Relaxed point defects in ZnTiO3 (R3c)

Each is one defect in a periodic cell, named by the atoms that it adds and removes. Nearby atoms may have rearranged, and its site needn't be the most stable one. Unless it was free, the lattice is the bulk crystal's, which may come from another functional.

Na in place of one Zn atom (NaO114Ti38Zn37, charge +1), relaxed in r2SCAN:
190
Lattice="7.6239 10.2706 4.584 12.7066 -1.4672 -4.584 -5.0826 11.7378 -4.584" pbc="T T T"
O 8.26 8.808 -7.48
O 6.019 10.464 -7.516
O 8.536 11.576 -7.518
Zn 5.076 8.812 -6.869
Zn 7.615 13.221 -6.859
Zn 10.158 8.813 -6.84
Ti 10.139 5.876 -6.133
Ti 2.503 10.255 -6.104
Ti 7.611 10.281 -6.149
Ti 10.17 14.66 -6.122
O 9.182 4.54 -5.254
O 6.718 5.667 -5.257
O 11.8 5.683 -5.269
O 4.419 7.37 -5.251
O 1.551 8.929 -5.251
O 6.61 8.96 -5.262
O -0.881 10.06 -5.263
O 4.155 10.074 -5.25
O 4.107 13.34 -5.266
O 6.721 14.47 -5.269
O 9.508 16.19 -5.253
O 11.69 17.752 -5.265
O 12.021 2.997 -5.23
O 9.496 7.377 -5.235
O 11.703 8.954 -5.246
O 9.242 10.082 -5.238
O 1.869 11.783 -5.233
O 6.967 11.788 -5.238
O 12.044 11.782 -5.22
O 9.182 13.351 -5.238
O 11.802 14.479 -5.228
Zn 10.14 2.918 -4.565
Zn 2.531 7.323 -4.57
Zn 7.597 7.348 -4.61
Zn 12.69 7.342 -4.582
Zn -0.023 11.745 -4.56
Zn 5.078 11.727 -4.571
Zn 10.152 11.736 -4.559
Zn 7.618 16.142 -4.593
Zn 12.708 16.149 -4.582
Na 15.243 20.511 -4.567
Ti 7.628 4.39 -3.866
Ti 10.167 17.609 -3.851
Ti 10.014 -0.032 -3.761
Ti 12.712 4.42 -3.83
Ti -0.025 8.834 -3.849
Ti 5.07 8.796 -3.847
Ti 10.156 8.807 -3.838
Ti -2.567 13.202 -3.818
Ti 2.533 13.196 -3.83
Ti 7.615 13.203 -3.846
Ti 12.705 13.193 -3.819
Ti 15.246 17.625 -3.825
O 5.724 1.525 -2.979
O 10.843 1.487 -3.042
O 3.497 3.07 -2.956
O 8.618 3.068 -2.98
O 13.689 3.096 -2.955
O 5.987 4.208 -2.995
O 11.073 4.203 -2.962
O 3.197 5.911 -2.982
O 8.29 5.906 -2.963
O 13.358 5.931 -2.964
O 1.012 7.513 -2.986
O 6.072 7.468 -2.984
O 11.146 7.484 -2.966
O -1.641 8.624 -2.95
O 3.447 8.611 -2.953
O 8.515 8.615 -2.961
O 13.595 8.624 -2.964
O 0.641 10.328 -2.955
O 5.725 10.314 -2.966
O 15.918 10.314 -2.98
O 3.526 11.875 -2.96
O 16.166 13.001 -2.961
O 3.205 14.706 -2.966
O 8.271 14.72 -2.975
O 0.988 16.266 -2.961
O 6.076 16.294 -2.989
O 11.149 16.289 -2.962
O 16.236 16.268 -2.962
O 3.442 17.404 -2.966
O 8.527 17.425 -2.968
O 10.818 19.155 -2.995
O 8.449 -0.154 -2.915
O 10.79 10.314 -2.931
O -1.558 11.895 -2.941
O 8.609 11.887 -2.941
O 13.706 11.875 -2.933
O 0.906 13.02 -2.941
O 5.989 13.009 -2.949
O 11.061 13.01 -2.925
O -1.887 14.733 -2.947
O 13.354 14.703 -2.941
O 13.59 17.4 -2.946
Zn 7.612 10.278 -2.364
Zn 5.082 5.871 -2.287
Zn 10.19 5.859 -2.289
Zn 15.246 5.852 -2.273
Zn -0.022 5.996 -2.316
Zn 2.527 10.264 -2.281
Zn 12.693 10.28 -2.284
Zn -0.013 14.668 -2.264
Zn 5.094 14.681 -2.302
Zn 10.154 14.68 -2.323
Zn 15.251 14.657 -2.303
Zn 7.61 19.074 -2.293
Zn 7.581 1.521 -2.222
Ti 0.151 3.24 -1.676
Ti 10.162 2.933 -1.559
Ti 5.093 2.954 -1.552
Ti 2.529 7.336 -1.557
Ti 7.652 7.263 -1.605
Ti 12.704 7.342 -1.558
Ti 17.81 7.312 -1.565
Ti 5.06 11.73 -1.557
Ti 15.292 11.705 -1.567
Ti 7.632 16.166 -1.57
Ti 12.714 16.152 -1.566
Ti -0.01 11.745 -1.536
Ti 10.158 11.74 -1.527
Ti 2.529 16.11 -1.541
Ti 5.082 20.557 -1.546
O 2.066 0.084 -0.68
O 1.673 2.816 -0.689
O 6.741 2.751 -0.677
O 9.518 4.44 -0.681
O 4.443 4.468 -0.69
O 1.539 6.013 -0.685
O 6.651 6.001 -0.683
O 11.717 6.02 -0.682
O 4.168 7.124 -0.688
O 14.337 7.149 -0.675
O 9.262 7.151 -0.678
O 1.878 8.846 -0.669
O 6.937 8.808 -0.706
O 12.068 8.866 -0.681
O 17.258 8.898 -0.664
O 4.076 10.41 -0.683
O 14.318 10.403 -0.657
O 1.626 11.54 -0.666
O 6.717 11.515 -0.666
O 11.809 11.548 -0.68
O 17.003 11.484 -0.728
O 4.431 13.238 -0.669
O 14.645 13.223 -0.675
O 1.549 14.79 -0.652
O 6.615 14.845 -0.719
O 11.718 14.788 -0.672
O 4.185 15.944 -0.68
O 9.273 15.936 -0.703
O 6.963 17.651 -0.667
O 4.091 19.236 -0.651
O 1.572 20.173 -0.691
O 4.152 1.654 -0.642
O 9.161 10.429 -0.592
O 9.46 13.222 -0.618
O 1.889 17.587 -0.646
Zn 7.542 13.219 -0.133
Zn 7.64 4.399 0.036
Zn 5.009 8.775 -0.01
Zn 10.193 8.8 0.015
Zn 15.277 8.767 -0.032
Zn 2.545 13.187 0.003
Zn 12.753 13.18 -0.009
Zn 5.069 17.616 0.006
Zn 2.575 4.434 0.054
Ti 7.543 10.059 0.598
Ti 5.091 5.85 0.737
Ti 10.161 5.875 0.739
Ti 2.523 10.257 0.742
Ti 12.72 10.261 0.74
Ti 5.074 14.707 0.717
Ti 10.248 14.675 0.678
O 5.925 10.01 1.537
O 6.121 13.404 1.545
O 3.448 5.668 1.618
O 5.724 7.363 1.598
O 10.814 7.388 1.609
O 3.489 8.939 1.628
O 8.579 8.922 1.631
O 13.685 8.947 1.631
O 11.068 10.075 1.594
O 8.535 14.575 1.569
O 5.733 16.205 1.612
O 8.143 11.671 1.82
Zn 5.131 11.762 2.169
Zn 7.612 7.292 2.342
Zn 10.238 11.722 2.4
O 7.249 11.657 3.005

Cu in place of one Zn atom (CuO48Ti16Zn15, charge +3), loosely relaxed in r2SCAN:
80
Lattice="-5.0826 -8.8034 0 -10.1652 0 0 -5.0826 -2.9345 -9.1681" pbc="T T T"
Cu -5.084 -2.938 -8.91
Ti -17.707 -10.266 -8.485
Ti -12.759 -10.204 -8.485
Ti -15.292 -5.946 -8.495
Ti -10.167 -5.867 -8.44
O -9.343 -10.498 -7.658
O -14.59 -4.265 -7.665
O -6.572 -2.841 -7.654
O -14.319 -10.46 -7.556
O -17.151 -8.789 -7.553
O -12.058 -8.753 -7.571
O -14.277 -7.162 -7.563
O -9.173 -7.205 -7.579
O -11.808 -6.058 -7.57
O -6.724 -6.067 -7.573
O -9.498 -4.348 -7.568
O -11.717 -2.798 -7.577
Zn -10.179 -8.789 -6.864
Zn -12.698 -4.404 -6.862
Zn -7.626 -4.42 -6.856
Zn -15.248 -8.798 -6.834
Ti -12.706 -7.328 -6.143
Ti -7.636 -7.348 -6.138
Ti -10.158 -2.943 -6.142
Ti -5.082 -2.928 -6.067
O -15.883 -10.226 -5.277
O -10.843 -10.218 -5.281
O -8.641 -8.675 -5.287
O -13.693 -8.643 -5.277
O -16.158 -7.54 -5.282
O -11.071 -7.529 -5.265
O -13.368 -5.781 -5.297
O -8.272 -5.827 -5.258
O -11.158 -4.251 -5.262
O -6.065 -4.283 -5.291
O -13.593 -3.099 -5.283
O -8.502 -3.147 -5.285
Zn -12.734 -10.268 -4.586
Zn -17.77 -10.246 -4.579
Zn -15.244 -5.896 -4.574
Zn -10.167 -5.866 -4.643
Ti -15.246 -8.804 -3.863
Ti -10.176 -8.793 -3.84
Ti -12.697 -4.395 -3.84
Ti -7.628 -4.41 -3.841
O -6.734 -9.005 -3.008
O -14.591 -7.273 -3.005
O -9.509 -7.281 -2.957
O -11.709 -5.729 -2.969
O -6.625 -5.742 -2.959
O -9.265 -4.597 -2.959
O -4.171 -4.593 -2.969
O -6.969 -2.896 -2.972
O -9.163 -1.324 -3.002
O -4.098 -1.317 -2.975
O -11.811 -8.992 -2.95
O -12.044 -2.879 -2.949
Zn -7.607 -7.352 -2.317
Zn -12.724 -7.341 -2.316
Zn -10.156 -2.912 -2.329
Zn -5.081 -2.934 -2.287
Ti -10.161 -5.87 -1.618
Ti -5.045 -5.87 -1.581
Ti -7.641 -1.498 -1.579
Ti -2.565 -1.439 -1.585
O -13.497 -8.747 -0.672
O -8.279 -8.736 -0.704
O -5.997 -7.331 -0.672
O -11.166 -7.208 -0.688
O -13.589 -6.07 -0.706
O -8.501 -6.064 -0.692
O -5.713 -4.381 -0.683
O -10.829 -4.327 -0.696
O -8.62 -2.8 -0.706
O -3.516 -2.76 -0.685
O -6.012 -1.667 -0.685
O -10.995 -1.535 -0.671
Zn -7.601 -4.37 -0.004
Zn -2.585 -4.402 -0.005
Zn -5.065 -0.037 -0.005

Cu in place of one Zn atom (CuO114Ti38Zn37, charge -1), relaxed in r2SCAN:
190
Lattice="7.6239 10.2706 4.584 12.7066 -1.4672 -4.584 -5.0826 11.7378 -4.584" pbc="T T T"
O 8.287 8.816 -7.457
O 6.034 10.424 -7.456
O 8.553 11.572 -7.456
Zn 5.077 8.791 -6.851
Zn 10.179 8.804 -6.852
Zn 7.617 13.217 -6.851
Ti 7.624 10.27 -6.177
Ti 10.156 5.867 -6.143
Ti 2.545 10.279 -6.143
Ti 10.172 14.664 -6.143
O 12.056 2.991 -5.258
O 9.184 4.538 -5.261
O 6.723 5.683 -5.264
O 11.806 5.675 -5.265
O 4.427 7.38 -5.257
O 1.555 8.948 -5.264
O 11.728 8.947 -5.257
O -0.896 10.073 -5.259
O 1.881 11.787 -5.261
O 12.049 11.784 -5.263
O 4.103 13.345 -5.263
O 6.72 14.485 -5.257
O 11.81 14.487 -5.262
O 9.514 16.189 -5.264
O 11.714 17.748 -5.259
O 9.52 7.371 -5.241
O 6.634 8.953 -5.239
O 4.166 10.079 -5.241
O 9.261 10.071 -5.24
O 6.979 11.788 -5.239
O 9.189 13.361 -5.241
Zn 10.166 2.916 -4.574
Zn 2.536 7.34 -4.579
Zn 7.624 7.343 -4.584
Zn 12.706 7.329 -4.579
Zn -0.015 11.746 -4.574
Zn 5.09 11.735 -4.584
Zn 10.16 11.733 -4.584
Zn 7.63 16.142 -4.579
Zn 12.722 16.149 -4.574
Ti 7.625 4.404 -3.853
Ti 2.543 13.202 -3.853
Ti 12.703 13.205 -3.853
Ti 10.217 -0.044 -3.833
Ti 12.707 4.399 -3.849
Ti -0.003 8.804 -3.849
Ti 5.093 8.806 -3.849
Ti 10.157 8.811 -3.849
Ti -2.606 13.182 -3.834
Ti 7.621 13.194 -3.849
Ti 10.167 17.608 -3.849
Ti 15.26 17.673 -3.834
O 8.53 -0.199 -2.973
O 5.743 1.518 -2.972
O 10.819 1.517 -2.969
O 3.532 3.084 -2.972
O 8.61 3.083 -2.969
O 13.689 3.083 -2.962
O 5.99 4.215 -2.973
O 11.07 4.215 -2.966
O 3.197 5.917 -2.97
O 8.278 5.919 -2.97
O 13.362 5.919 -2.971
O 0.987 7.478 -2.971
O 6.068 7.479 -2.96
O 11.155 7.486 -2.968
O -1.633 8.613 -2.962
O 3.447 8.606 -2.968
O 8.528 8.612 -2.958
O 13.609 8.614 -2.97
O 0.657 10.315 -2.967
O 5.736 10.318 -2.958
O 10.82 10.318 -2.96
O 15.894 10.319 -2.972
O -1.553 11.881 -2.969
O 3.529 11.88 -2.969
O 8.61 11.882 -2.958
O 13.686 11.883 -2.973
O 0.907 13.012 -2.969
O 5.985 13.015 -2.96
O 11.066 13.013 -2.969
O 16.145 13.019 -2.972
O -1.896 14.722 -2.973
O 3.198 14.714 -2.973
O 8.271 14.721 -2.968
O 13.357 14.717 -2.969
O 0.985 16.276 -2.972
O 6.067 16.282 -2.97
O 11.147 16.283 -2.967
O 16.239 16.29 -2.973
O 3.447 17.409 -2.972
O 8.524 17.416 -2.97
O 13.608 17.414 -2.969
O 10.817 19.117 -2.962
Zn 7.638 1.46 -2.299
Zn 0.003 5.868 -2.276
Zn 5.085 5.868 -2.28
Zn 10.168 5.876 -2.292
Zn 15.247 5.872 -2.276
Zn 2.546 10.265 -2.292
Zn 7.624 10.271 -2.281
Zn 12.707 10.273 -2.28
Zn -0.013 14.664 -2.299
Zn 5.081 14.672 -2.28
Zn 10.158 14.671 -2.292
Zn 15.247 14.688 -2.299
Zn 7.621 19.072 -2.276
Ti 5.089 2.931 -1.55
Ti 10.165 2.931 -1.56
Ti 2.543 7.333 -1.557
Ti 7.625 7.336 -1.554
Ti 12.708 7.338 -1.557
Ti -0.003 11.739 -1.56
Ti 5.083 11.736 -1.554
Ti 10.164 11.738 -1.554
Ti 2.535 16.135 -1.55
Ti 7.621 16.139 -1.557
Ti 12.71 16.141 -1.56
Ti -0.007 2.927 -1.548
Ti 17.798 7.333 -1.549
Ti 15.247 11.744 -1.55
Ti 5.08 20.549 -1.549
O 1.957 0.067 -0.674
O 4.116 1.627 -0.674
O 1.638 2.74 -0.664
O 6.734 2.746 -0.68
O 4.435 4.456 -0.68
O 9.516 4.45 -0.68
O 1.567 6.007 -0.674
O 6.645 6.014 -0.674
O 11.724 6.014 -0.677
O 4.182 7.145 -0.678
O 9.266 7.146 -0.676
O 14.345 7.156 -0.674
O 1.889 8.849 -0.677
O 6.971 8.851 -0.671
O 12.053 8.852 -0.678
O 17.14 8.851 -0.664
O 4.099 10.411 -0.675
O 9.181 10.414 -0.671
O 14.256 10.415 -0.68
O 19.297 10.462 -0.673
O 1.639 11.543 -0.681
O 6.722 11.546 -0.672
O 11.802 11.55 -0.674
O 16.865 11.553 -0.675
O 4.429 13.248 -0.674
O 9.51 13.254 -0.675
O 14.587 13.261 -0.68
O 1.554 14.804 -0.68
O 6.64 14.814 -0.678
O 11.72 14.818 -0.68
O 4.184 15.941 -0.681
O 9.261 15.949 -0.678
O 1.894 17.631 -0.674
O 6.962 17.648 -0.674
O 4.097 19.22 -0.663
O 1.622 20.281 -0.675
Zn 2.549 4.388 0.015
Zn 7.628 4.403 0.009
Zn 5.083 8.8 0.014
Zn 10.169 8.804 0.014
Zn 15.257 8.816 0.016
Zn 2.542 13.201 0.009
Zn 7.622 13.207 0.014
Zn 12.704 13.206 0.009
Zn 5.068 17.607 0.015
Ti 5.081 5.865 0.738
Ti 10.168 5.869 0.736
Ti 2.539 10.268 0.736
Ti 7.624 10.27 0.74
Ti 12.71 10.272 0.738
Ti 5.08 14.674 0.738
Ti 10.163 14.675 0.736
O 3.446 5.682 1.617
O 5.737 7.383 1.607
O 10.819 7.382 1.616
O 3.526 8.948 1.616
O 8.604 8.94 1.618
O 13.687 8.947 1.617
O 5.982 10.088 1.618
O 11.069 10.08 1.608
O 8.287 11.785 1.617
O 6.068 13.349 1.608
O 8.528 14.482 1.616
O 5.739 16.183 1.616
Zn 7.623 7.313 2.309
Zn 5.064 11.75 2.31
Zn 10.185 11.748 2.31
Cu 7.625 10.268 4.07

Cu in place of one Zn atom (CuO114Ti38Zn37, charge +1, atomic moments summing to 1.9 μB), relaxed in r2SCAN:
190
Lattice="7.6239 10.2706 4.584 12.7066 -1.4672 -4.584 -5.0826 11.7378 -4.584" pbc="T T T"
Cu 7.623 10.27 -8.948
O 8.281 8.895 -7.614
O 6.104 10.389 -7.614
O 8.485 11.528 -7.614
Zn 5.077 8.795 -6.878
Zn 10.174 8.803 -6.877
Zn 7.618 13.213 -6.878
Ti 10.166 5.87 -6.146
Ti 2.541 10.266 -6.146
Ti 7.623 10.27 -6.104
Ti 10.161 14.671 -6.146
O 12.055 2.958 -5.264
O 9.176 4.55 -5.272
O 6.718 5.672 -5.268
O 11.801 5.671 -5.267
O 4.428 7.385 -5.274
O 9.504 7.396 -5.286
O 6.645 8.937 -5.283
O 11.72 8.945 -5.273
O 1.552 8.953 -5.266
O -0.925 10.088 -5.265
O 4.194 10.079 -5.287
O 9.268 10.089 -5.283
O 1.895 11.785 -5.272
O 6.959 11.784 -5.282
O 12.059 11.785 -5.267
O 9.173 13.336 -5.286
O 4.095 13.353 -5.267
O 6.724 14.48 -5.274
O 11.8 14.474 -5.272
O 9.518 16.187 -5.266
O 11.74 17.764 -5.264
Zn 10.166 2.946 -4.585
Zn 2.535 7.335 -4.586
Zn 7.624 7.323 -4.576
Zn 12.709 7.331 -4.586
Zn 0.01 11.729 -4.586
Zn 5.071 11.743 -4.575
Zn 10.175 11.744 -4.575
Zn 7.626 16.143 -4.586
Zn 12.693 16.133 -4.585
Ti 10.149 0.028 -3.891
Ti 7.62 4.399 -3.853
Ti 12.708 4.399 -3.852
Ti -0.005 8.801 -3.852
Ti 5.075 8.799 -3.853
Ti 10.17 8.799 -3.852
Ti -2.51 13.202 -3.89
Ti 2.539 13.207 -3.853
Ti 7.623 13.211 -3.852
Ti 12.707 13.203 -3.852
Ti 10.163 17.609 -3.852
Ti 15.228 17.579 -3.89
O 8.547 -0.19 -2.981
O 5.735 1.512 -2.969
O 10.819 1.503 -2.982
O 3.528 3.08 -2.975
O 8.612 3.076 -2.981
O 13.695 3.073 -2.979
O 5.982 4.206 -2.969
O 11.067 4.206 -2.979
O 3.194 5.918 -2.974
O 8.275 5.914 -2.976
O 13.361 5.912 -2.974
O 0.981 7.48 -2.974
O 6.067 7.48 -2.979
O 11.152 7.477 -2.979
O -1.646 8.611 -2.979
O 3.44 8.611 -2.979
O 8.527 8.612 -2.983
O 13.607 8.612 -2.974
O 0.649 10.32 -2.979
O 5.734 10.317 -2.983
O 10.818 10.317 -2.979
O 15.898 10.318 -2.975
O -1.567 11.886 -2.982
O 3.525 11.884 -2.976
O 8.608 11.882 -2.983
O 13.696 11.882 -2.97
O 0.898 13.012 -2.981
O 5.985 13.014 -2.978
O 11.069 13.013 -2.975
O 16.152 13.014 -2.969
O -1.899 14.701 -2.981
O 3.191 14.724 -2.97
O 8.277 14.722 -2.979
O 13.359 14.723 -2.981
O 0.983 16.285 -2.969
O 6.068 16.281 -2.974
O 11.153 16.285 -2.979
O 16.222 16.301 -2.981
O 3.444 17.413 -2.975
O 8.528 17.419 -2.974
O 13.618 17.422 -2.982
O 10.821 19.127 -2.98
Zn 7.625 1.471 -2.287
Zn 0.001 5.86 -2.288
Zn 5.082 5.87 -2.282
Zn 10.164 5.868 -2.294
Zn 15.252 5.875 -2.288
Zn 2.54 10.27 -2.294
Zn 7.622 10.269 -2.29
Zn 12.704 10.27 -2.282
Zn 0 14.668 -2.287
Zn 5.081 14.67 -2.283
Zn 10.163 14.672 -2.293
Zn 15.243 14.672 -2.287
Zn 7.615 19.076 -2.288
Ti 0.008 2.916 -1.561
Ti 5.079 2.937 -1.565
Ti 10.162 2.937 -1.56
Ti 2.539 7.333 -1.56
Ti 7.624 7.336 -1.561
Ti 12.707 7.334 -1.56
Ti 17.798 7.351 -1.561
Ti 0.004 11.737 -1.56
Ti 5.081 11.734 -1.561
Ti 10.162 11.737 -1.56
Ti 15.244 11.733 -1.565
Ti 2.544 16.138 -1.565
Ti 7.621 16.14 -1.56
Ti 12.703 16.134 -1.56
Ti 5.062 20.54 -1.561
O 1.797 0.04 -0.661
O 4.076 1.59 -0.691
O 1.649 2.744 -0.696
O 6.712 2.744 -0.682
O 4.429 4.442 -0.674
O 9.509 4.449 -0.683
O 1.551 6.013 -0.685
O 6.635 6.017 -0.678
O 11.72 6.014 -0.683
O 4.179 7.142 -0.676
O 9.263 7.143 -0.685
O 14.347 7.139 -0.685
O 1.89 8.851 -0.683
O 6.971 8.851 -0.684
O 12.055 8.85 -0.675
O 17.129 8.859 -0.695
O 19.397 10.339 -0.661
O 4.096 10.414 -0.684
O 9.178 10.414 -0.685
O 14.268 10.417 -0.674
O 1.64 11.548 -0.684
O 6.721 11.544 -0.685
O 11.801 11.541 -0.679
O 16.915 11.537 -0.692
O 14.597 13.244 -0.681
O 4.434 13.252 -0.678
O 9.512 13.253 -0.684
O 1.561 14.823 -0.681
O 6.637 14.817 -0.676
O 11.722 14.813 -0.683
O 9.261 15.946 -0.683
O 4.174 15.951 -0.675
O 1.881 17.683 -0.691
O 6.973 17.658 -0.684
O 4.093 19.208 -0.695
O 1.676 20.432 -0.66
Zn 2.538 4.408 0.001
Zn 7.619 4.405 0.002
Zn 5.081 8.802 0
Zn 10.165 8.802 -0.001
Zn 15.242 8.796 0
Zn 2.546 13.207 0.002
Zn 7.622 13.204 0
Zn 12.705 13.198 0.002
Zn 5.089 17.605 0
Ti 5.083 5.873 0.74
Ti 10.166 5.867 0.731
Ti 2.538 10.268 0.732
Ti 7.622 10.27 0.728
Ti 12.7 10.27 0.74
Ti 5.084 14.667 0.74
Ti 10.163 14.673 0.732
O 3.444 5.675 1.613
O 5.743 7.389 1.627
O 10.809 7.387 1.615
O 8.614 8.946 1.599
O 13.693 8.949 1.612
O 3.534 8.952 1.616
O 5.981 10.075 1.599
O 11.059 10.083 1.627
O 8.275 11.79 1.598
O 6.068 13.339 1.627
O 8.527 14.471 1.616
O 5.733 16.187 1.612
Zn 7.635 7.341 2.27
Zn 5.081 11.724 2.271
Zn 10.153 11.745 2.271

Cu in place of one Zn atom (CuO114Ti38Zn37, atomic moments summing to 1 μB), relaxed in r2SCAN:
190
Lattice="7.6239 10.2706 4.584 12.7066 -1.4672 -4.584 -5.0826 11.7378 -4.584" pbc="T T T"
Cu 7.626 10.266 -9.023
O 8.264 8.878 -7.584
O 8.47 11.516 -7.625
O 5.99 10.424 -7.454
Zn 5.052 8.778 -6.854
Zn 10.161 8.803 -6.87
Zn 7.618 13.202 -6.879
Ti 10.165 5.864 -6.146
Ti 2.534 10.272 -6.137
Ti 7.599 10.264 -6.124
Ti 10.162 14.664 -6.147
O 12.056 2.965 -5.26
O 9.181 4.541 -5.267
O 6.719 5.673 -5.267
O 11.802 5.67 -5.267
O 4.426 7.38 -5.265
O 9.507 7.385 -5.275
O 1.554 8.941 -5.261
O 11.721 8.943 -5.267
O -0.891 10.064 -5.265
O 9.257 10.082 -5.279
O 1.885 11.788 -5.26
O 6.974 11.789 -5.258
O 12.056 11.781 -5.264
O 4.097 13.347 -5.262
O 9.176 13.336 -5.278
O 6.723 14.479 -5.264
O 11.802 14.475 -5.27
O 9.517 16.182 -5.267
O 11.734 17.757 -5.258
O 6.644 8.935 -5.247
O 4.163 10.073 -5.243
Zn 10.165 2.922 -4.581
Zn 2.534 7.331 -4.577
Zn 7.624 7.325 -4.571
Zn 12.709 7.328 -4.584
Zn -0.003 11.729 -4.58
Zn 5.078 11.735 -4.578
Zn 10.168 11.734 -4.581
Zn 7.626 16.138 -4.584
Zn 12.702 16.135 -4.58
Ti 7.622 4.397 -3.852
Ti 12.705 4.396 -3.852
Ti 10.163 8.801 -3.856
Ti -2.538 13.186 -3.879
Ti 12.704 13.2 -3.852
Ti 10.162 17.603 -3.851
Ti 15.238 17.605 -3.869
Ti 10.161 -0.022 -3.83
Ti -0.003 8.798 -3.848
Ti 5.078 8.799 -3.841
Ti 2.539 13.204 -3.848
Ti 7.622 13.203 -3.848
O 8.504 -0.189 -2.972
O 5.733 1.515 -2.972
O 10.813 1.512 -2.973
O 3.527 3.074 -2.97
O 8.61 3.079 -2.973
O 13.691 3.072 -2.973
O 5.985 4.211 -2.971
O 11.068 4.207 -2.975
O 3.194 5.912 -2.97
O 8.275 5.915 -2.974
O 13.363 5.911 -2.975
O 0.982 7.472 -2.969
O 6.066 7.476 -2.965
O 11.149 7.477 -2.981
O -1.645 8.612 -2.974
O 3.442 8.602 -2.965
O 8.528 8.61 -2.972
O 13.608 8.608 -2.975
O 0.653 10.314 -2.97
O 5.736 10.316 -2.971
O 10.816 10.315 -2.978
O 15.897 10.317 -2.974
O -1.563 11.882 -2.968
O 3.526 11.882 -2.97
O 8.609 11.879 -2.975
O 13.69 11.879 -2.976
O 0.9 13.01 -2.972
O 5.985 13.011 -2.971
O 11.066 13.012 -2.975
O 16.149 13.014 -2.971
O -1.903 14.703 -2.977
O 3.191 14.721 -2.967
O 8.278 14.718 -2.976
O 13.358 14.719 -2.977
O 0.982 16.281 -2.968
O 6.068 16.276 -2.972
O 11.151 16.281 -2.975
O 16.225 16.295 -2.974
O 3.445 17.411 -2.973
O 8.525 17.409 -2.973
O 13.61 17.418 -2.976
O 10.803 19.119 -2.969
Zn 7.62 1.473 -2.287
Zn 0.002 5.852 -2.283
Zn 5.081 5.867 -2.278
Zn 10.164 5.867 -2.294
Zn 15.253 5.873 -2.283
Zn 2.544 10.265 -2.291
Zn 7.623 10.268 -2.28
Zn 12.703 10.268 -2.285
Zn -0.009 14.665 -2.292
Zn 5.079 14.668 -2.281
Zn 10.162 14.669 -2.289
Zn 15.243 14.672 -2.289
Zn 7.622 19.066 -2.282
Ti 5.087 2.939 -1.556
Ti 10.166 2.931 -1.558
Ti 2.54 7.329 -1.555
Ti 7.623 7.335 -1.556
Ti 12.706 7.331 -1.564
Ti 0.002 11.733 -1.558
Ti 5.082 11.734 -1.556
Ti 10.161 11.734 -1.559
Ti 15.248 11.735 -1.557
Ti 2.539 16.14 -1.559
Ti 7.62 16.133 -1.557
Ti 12.704 16.131 -1.559
Ti 5.087 20.548 -1.558
Ti -0.008 2.899 -1.542
Ti 17.802 7.346 -1.546
O 1.964 0.055 -0.697
O 4.112 1.62 -0.666
O 1.644 2.739 -0.687
O 6.726 2.746 -0.679
O 9.512 4.447 -0.683
O 4.432 4.451 -0.675
O 1.557 6.004 -0.678
O 6.639 6.016 -0.671
O 11.722 6.008 -0.686
O 4.179 7.143 -0.669
O 9.263 7.141 -0.683
O 14.345 7.137 -0.683
O 1.89 8.846 -0.679
O 6.97 8.848 -0.675
O 12.055 8.845 -0.687
O 17.126 8.851 -0.672
O 4.097 10.411 -0.68
O 9.179 10.412 -0.679
O 14.261 10.411 -0.683
O 19.358 10.37 -0.658
O 1.641 11.545 -0.682
O 6.721 11.544 -0.678
O 11.801 11.542 -0.685
O 16.886 11.54 -0.686
O 9.511 13.249 -0.679
O 14.591 13.25 -0.679
O 4.43 13.251 -0.676
O 1.557 14.82 -0.68
O 6.636 14.809 -0.675
O 11.722 14.811 -0.683
O 4.173 15.949 -0.675
O 9.26 15.942 -0.68
O 6.967 17.644 -0.676
O 1.883 17.674 -0.688
O 4.088 19.219 -0.682
O 1.659 20.425 -0.654
Zn 2.542 4.392 0.005
Zn 7.625 4.405 0.006
Zn 5.082 8.8 0.013
Zn 10.168 8.799 0.002
Zn 15.238 8.798 0.008
Zn 2.542 13.205 0.005
Zn 7.623 13.201 0.013
Zn 12.702 13.198 0.006
Zn 5.076 17.611 0.001
Ti 5.084 5.873 0.744
Ti 10.169 5.863 0.731
Ti 2.541 10.267 0.734
Ti 7.62 10.266 0.74
Ti 12.71 10.267 0.731
Ti 5.082 14.666 0.74
Ti 10.159 14.667 0.738
O 3.445 5.676 1.616
O 5.747 7.385 1.632
O 10.824 7.374 1.604
O 8.615 8.946 1.606
O 13.685 8.943 1.613
O 3.531 8.951 1.619
O 5.978 10.077 1.611
O 11.072 10.073 1.598
O 8.275 11.783 1.612
O 6.063 13.341 1.625
O 8.527 14.47 1.614
O 5.734 16.185 1.612
Zn 7.641 7.34 2.29
Zn 5.074 11.73 2.309
Zn 10.167 11.731 2.287
